Relaxed structures: Cmmm Ta5B6(010) on Fdd2 Ag2O3(110)

6 cells of Ta5B6(010) on 2 of Ag2O3(110), with [102] along [001]; the film is strained by +1.4% and −4.0% in the plane and +0.8% along its normal. The learned potential PET-MAD placed the film on the substrate, for up to three pairs of terminations. DFT then relaxed up to 6 Å on each side of the interface, with the rest of the substrate held and the rest of the film rigid, and the same atoms of each slab alone.

The interface (48 Ag, 72 B, 72 O and 60 Ta atoms), relaxed in r2SCAN+rVV10:
252
Lattice="-7.2418 0 0 -3.6209 -8.3094 0 0 0 60.48" pbc="T T F"
O -7.563 -5.618 6.737
O -3.942 -5.618 6.737
Ag -9.347 -5.801 7.45
Ag -5.726 -5.801 7.45
O -5.886 -3.461 8.044
O -2.265 -3.461 8.044
O -8.676 -7.739 8.223
O -5.055 -7.739 8.223
Ag -5.645 -1.413 8.289
Ag -2.024 -1.413 8.289
O -6.781 -5.815 9.372
O -3.16 -5.815 9.372
Ag -7.269 -3.881 9.426
Ag -3.648 -3.881 9.426
O -7.597 -1.893 9.554
O -3.976 -1.893 9.554
Ag -8.182 -7.089 10.074
Ag -4.561 -7.089 10.074
O -5.798 -0.147 10.785
O -2.177 -0.147 10.785
O -8.553 -4.221 10.886
O -4.932 -4.221 10.886
Ag -4.516 -1.455 11.489
Ag -0.895 -1.455 11.489
O -7.659 -6.625 12.021
O -4.038 -6.625 12.021
Ag -7.238 -4.664 12.267
Ag -3.617 -4.664 12.267
O -6.75 -2.695 12.317
O -3.129 -2.695 12.317
Ag -9.048 -7.157 13.427
Ag -5.427 -7.157 13.427
O -4.94 -0.817 13.377
O -1.319 -0.817 13.377
O -9.466 -5.199 13.657
O -5.845 -5.199 13.657
Ag -6.332 -2.068 14.186
Ag -2.712 -2.068 14.186
O -10.3 -7.562 14.88
O -6.679 -7.562 14.88
O -7.585 -3.407 14.88
O -3.964 -3.407 14.88
Ag -6.332 -4.747 15.575
Ag -2.712 -4.747 15.575
O -5.845 -1.615 16.103
O -2.224 -1.615 16.103
Ag -9.048 -7.967 16.334
Ag -5.427 -7.967 16.334
O -8.561 -5.997 16.383
O -4.94 -5.997 16.383
O -6.75 -4.12 17.444
O -3.129 -4.12 17.444
Ag -7.238 -2.15 17.494
Ag -3.617 -2.15 17.494
O -4.035 -0.193 17.724
O -0.414 -0.193 17.724
Ag -8.143 -5.371 18.252
Ag -4.522 -5.371 18.252
O -9.395 -6.71 18.947
O -5.774 -6.71 18.947
O -4.869 -2.555 18.947
O -1.248 -2.555 18.947
Ag -8.143 -8.05 19.641
Ag -4.522 -8.05 19.641
O -7.655 -4.918 20.17
O -4.035 -4.918 20.17
Ag -7.238 -2.96 20.4
Ag -3.617 -2.96 20.4
O -6.75 -0.991 20.45
O -3.129 -0.991 20.45
O -8.561 -7.423 21.51
O -4.94 -7.423 21.51
Ag -9.048 -5.453 21.56
Ag -5.427 -5.453 21.56
O -5.845 -3.495 21.79
O -2.224 -3.495 21.79
Ag -6.332 -0.364 22.319
Ag -2.712 -0.364 22.319
O -6.679 -5.858 23.013
O -3.058 -5.858 23.013
O -7.585 -1.704 23.013
O -3.964 -1.704 23.013
Ag -6.332 -3.043 23.708
Ag -2.712 -3.043 23.708
O -9.466 -8.221 24.236
O -5.845 -8.221 24.236
Ag -9.048 -6.263 24.467
Ag -5.427 -6.263 24.467
O -8.561 -4.294 24.516
O -4.94 -4.294 24.516
O -6.778 -2.429 25.594
O -3.134 -2.368 25.556
Ag -7.251 -0.443 25.601
Ag -3.623 -0.395 25.626
O -4.009 -6.805 25.794
O -7.667 -6.751 25.884
Ag -8.22 -3.657 26.365
Ag -4.494 -3.595 26.389
O -2.29 -5.002 27.005
O -1.348 -0.795 26.999
O -4.894 -0.732 27.103
O -5.745 -4.913 27.161
Ag -8.244 -6.306 27.792
Ag -4.644 -6.486 27.858
O -8.019 -3.179 28.347
O -4.039 -2.919 28.321
Ag -3.583 -1.001 28.55
O -6.735 -7.353 28.644
Ag -7.457 -1.262 28.616
O -10.587 -7.683 28.978
Ag -6.299 -4.183 29.108
Ag -2.596 -4.074 29.205
O -8.653 -5.684 29.699
O -4.299 -4.719 30.27
O -2.293 -1.322 30.272
Ag -6.899 -6.75 30.718
Ag -3.674 -6.915 30.899
B -4.88 -3.985 31.297
B -2.131 -0.624 31.304
O -6.252 -4.148 31.487
O -4.228 -2.819 31.845
O -6.417 -1.478 31.85
B -6.963 -0.34 32.38
B -7.566 -7.405 32.59
B -4.383 -5.803 32.61
B -8.7 -4.439 32.646
Ta -4.802 -1.172 33.243
Ta -5.354 -7.945 33.281
Ta -6.598 -5.2 33.258
Ta -9.509 -6.551 33.419
Ta -3.484 -3.866 33.422
Ta -7.782 -2.498 33.354
B -2.594 -1.753 34.233
B -6.826 -0.344 34.227
B -7.444 -7.313 34.291
B -4.412 -5.917 34.308
B -5.7 -3.178 34.295
B -8.657 -4.54 34.37
B -3.808 -7.299 35.235
B -5.054 -4.533 35.236
B -6.25 -1.757 35.165
B -3.208 -0.394 35.222
B -8.035 -5.914 35.279
B -2.033 -3.139 35.27
Ta -8.951 -8.009 35.977
Ta -5.937 -6.615 35.985
Ta -2.92 -5.232 36.029
Ta -7.143 -3.827 35.998
Ta -4.144 -2.448 35.964
Ta -1.11 -1.061 35.962
Ta -3.826 -7.306 37.811
Ta -8.05 -5.921 37.811
Ta -5.033 -4.537 37.811
Ta -2.016 -3.152 37.811
Ta -6.24 -1.767 37.811
Ta -3.223 -0.382 37.811
B -8.955 -8 38.564
B -5.938 -6.615 38.564
B -2.92 -5.23 38.564
B -7.145 -3.845 38.564
B -4.127 -2.46 38.564
B -1.11 -1.075 38.564
B -5.334 -8 39.599
B -9.558 -6.615 39.599
B -6.541 -5.23 39.599
B -3.523 -3.845 39.599
B -7.748 -2.46 39.599
B -4.73 -1.075 39.599
Ta -7.446 -7.308 40.352
Ta -4.429 -5.923 40.352
Ta -8.653 -4.538 40.352
Ta -5.636 -3.153 40.352
Ta -2.619 -1.768 40.352
Ta -6.843 -0.383 40.352
Ta -5.335 -7.999 42.175
Ta -9.56 -6.614 42.175
Ta -6.542 -5.23 42.175
Ta -3.525 -3.845 42.175
Ta -7.749 -2.46 42.175
Ta -4.732 -1.075 42.175
B -7.447 -7.308 42.905
B -4.429 -5.923 42.905
B -8.654 -4.538 42.905
B -5.636 -3.153 42.905
B -2.619 -1.768 42.905
B -6.843 -0.384 42.905
B -3.825 -7.307 43.872
B -8.05 -5.923 43.872
B -5.032 -4.538 43.872
B -2.015 -3.153 43.872
B -6.239 -1.768 43.872
B -3.222 -0.383 43.872
Ta -8.954 -7.999 44.778
Ta -5.937 -6.614 44.778
Ta -2.919 -5.23 44.778
Ta -7.144 -3.845 44.778
Ta -4.126 -2.46 44.778
Ta -1.109 -1.075 44.778
B -3.825 -7.307 45.683
B -8.049 -5.922 45.683
B -5.032 -4.537 45.683
B -2.014 -3.152 45.683
B -6.239 -1.767 45.683
B -3.221 -0.382 45.683
B -7.446 -7.307 46.65
B -4.429 -5.922 46.65
B -8.653 -4.537 46.65
B -5.636 -3.152 46.65
B -2.619 -1.767 46.65
B -6.843 -0.383 46.65
Ta -5.334 -8 47.38
Ta -9.559 -6.615 47.38
Ta -6.541 -5.23 47.38
Ta -3.524 -3.845 47.38
Ta -7.748 -2.46 47.38
Ta -4.731 -1.075 47.38
Ta -7.447 -7.307 49.196
Ta -4.429 -5.923 49.196
Ta -8.654 -4.538 49.196
Ta -5.636 -3.153 49.196
Ta -2.619 -1.768 49.196
Ta -6.843 -0.383 49.196
B -5.335 -8.001 49.943
B -9.559 -6.616 49.943
B -6.542 -5.231 49.943
B -3.524 -3.846 49.943
B -7.749 -2.461 49.943
B -4.731 -1.076 49.943
B -8.955 -8.001 50.989
B -5.938 -6.616 50.989
B -2.921 -5.231 50.989
B -7.145 -3.846 50.989
B -4.128 -2.461 50.989
B -1.11 -1.076 50.989
Ta -3.826 -7.309 51.695
Ta -8.05 -5.925 51.695
Ta -5.033 -4.54 51.695
Ta -2.015 -3.155 51.695
Ta -6.24 -1.77 51.695
Ta -3.222 -0.385 51.695
Ta -8.953 -8.002 53.592
Ta -5.935 -6.617 53.592
Ta -2.918 -5.232 53.592
Ta -7.142 -3.847 53.592
Ta -4.125 -2.462 53.592
Ta -1.107 -1.077 53.592
B -3.822 -7.309 54.01
B -8.047 -5.925 54.01
B -5.029 -4.54 54.01
B -2.012 -3.155 54.01
B -6.236 -1.77 54.01
B -3.219 -0.385 54.01

The strained slab of Cmmm Ta5B6(010) alone (72 B and 60 Ta atoms), relaxed in r2SCAN+rVV10:
132
Lattice="-7.2418 0 0 -3.6209 -8.3094 0 0 0 34.56" pbc="T T F"
B -7.402 -7.264 6.574
B -4.384 -5.88 6.574
B -8.609 -4.495 6.574
B -5.591 -3.109 6.574
B -2.574 -1.725 6.574
B -6.798 -0.34 6.574
Ta -5.289 -7.957 7.32
Ta -9.514 -6.572 7.32
Ta -6.496 -5.186 7.32
Ta -3.479 -3.802 7.32
Ta -7.703 -2.417 7.32
Ta -4.685 -1.032 7.32
B -7.401 -7.264 8.291
B -4.384 -5.88 8.291
B -8.608 -4.495 8.291
B -5.591 -3.11 8.291
B -2.574 -1.725 8.291
B -6.798 -0.34 8.291
B -3.78 -7.264 9.259
B -8.005 -5.879 9.259
B -4.987 -4.494 9.259
B -1.97 -3.109 9.259
B -6.194 -1.724 9.259
B -3.177 -0.34 9.259
Ta -8.91 -7.957 9.982
Ta -5.892 -6.572 9.982
Ta -2.875 -5.187 9.982
Ta -7.099 -3.802 9.982
Ta -4.082 -2.417 9.982
Ta -1.065 -1.032 9.982
Ta -3.78 -7.264 11.802
Ta -8.005 -5.879 11.802
Ta -4.987 -4.494 11.802
Ta -1.97 -3.109 11.802
Ta -6.194 -1.724 11.802
Ta -3.177 -0.34 11.802
B -8.91 -7.958 12.555
B -5.892 -6.573 12.555
B -2.875 -5.188 12.555
B -7.099 -3.803 12.555
B -4.082 -2.418 12.555
B -1.065 -1.033 12.555
B -5.288 -7.957 13.59
B -9.513 -6.572 13.59
B -6.495 -5.187 13.59
B -3.478 -3.803 13.59
B -7.702 -2.418 13.59
B -4.685 -1.033 13.59
Ta -7.401 -7.265 14.343
Ta -4.383 -5.88 14.343
Ta -8.608 -4.495 14.343
Ta -5.59 -3.111 14.343
Ta -2.573 -1.726 14.343
Ta -6.797 -0.341 14.343
Ta -5.29 -7.957 16.166
Ta -9.514 -6.572 16.166
Ta -6.497 -5.187 16.166
Ta -3.479 -3.802 16.166
Ta -7.704 -2.417 16.166
Ta -4.686 -1.032 16.166
B -7.401 -7.266 16.896
B -4.384 -5.881 16.896
B -8.608 -4.496 16.896
B -5.591 -3.111 16.896
B -2.574 -1.726 16.896
B -6.798 -0.341 16.896
B -3.78 -7.265 17.863
B -8.004 -5.88 17.863
B -4.987 -4.495 17.863
B -1.97 -3.11 17.863
B -6.194 -1.725 17.863
B -3.176 -0.341 17.863
Ta -8.909 -7.957 18.769
Ta -5.891 -6.572 18.769
Ta -2.874 -5.187 18.769
Ta -7.098 -3.802 18.769
Ta -4.081 -2.417 18.769
Ta -1.063 -1.032 18.769
B -3.779 -7.264 19.674
B -8.004 -5.88 19.674
B -4.986 -4.495 19.674
B -1.969 -3.11 19.674
B -6.193 -1.725 19.674
B -3.176 -0.34 19.674
B -7.401 -7.265 20.641
B -4.383 -5.88 20.641
B -8.608 -4.495 20.641
B -5.59 -3.11 20.641
B -2.573 -1.725 20.641
B -6.797 -0.34 20.641
Ta -5.289 -7.957 21.371
Ta -9.513 -6.572 21.371
Ta -6.496 -5.188 21.371
Ta -3.478 -3.803 21.371
Ta -7.703 -2.418 21.371
Ta -4.685 -1.033 21.371
Ta -7.401 -7.265 23.187
Ta -4.384 -5.88 23.187
Ta -8.608 -4.495 23.187
Ta -5.591 -3.11 23.187
Ta -2.573 -1.725 23.187
Ta -6.798 -0.341 23.187
B -5.289 -7.958 23.934
B -9.514 -6.573 23.934
B -6.496 -5.189 23.934
B -3.479 -3.804 23.934
B -7.703 -2.419 23.934
B -4.686 -1.034 23.934
B -8.91 -7.958 24.98
B -5.892 -6.574 24.98
B -2.875 -5.189 24.98
B -7.099 -3.804 24.98
B -4.082 -2.419 24.98
B -1.065 -1.034 24.98
Ta -3.78 -7.267 25.686
Ta -8.005 -5.882 25.686
Ta -4.987 -4.497 25.686
Ta -1.97 -3.112 25.686
Ta -6.194 -1.728 25.686
Ta -3.177 -0.343 25.686
Ta -8.907 -7.959 27.584
Ta -5.89 -6.574 27.584
Ta -2.872 -5.189 27.584
Ta -7.097 -3.805 27.584
Ta -4.079 -2.42 27.584
Ta -1.062 -1.035 27.584
B -3.777 -7.267 28.001
B -8.001 -5.882 28.001
B -4.984 -4.497 28.001
B -1.966 -3.112 28.001
B -6.191 -1.727 28.001
B -3.173 -0.342 28.001
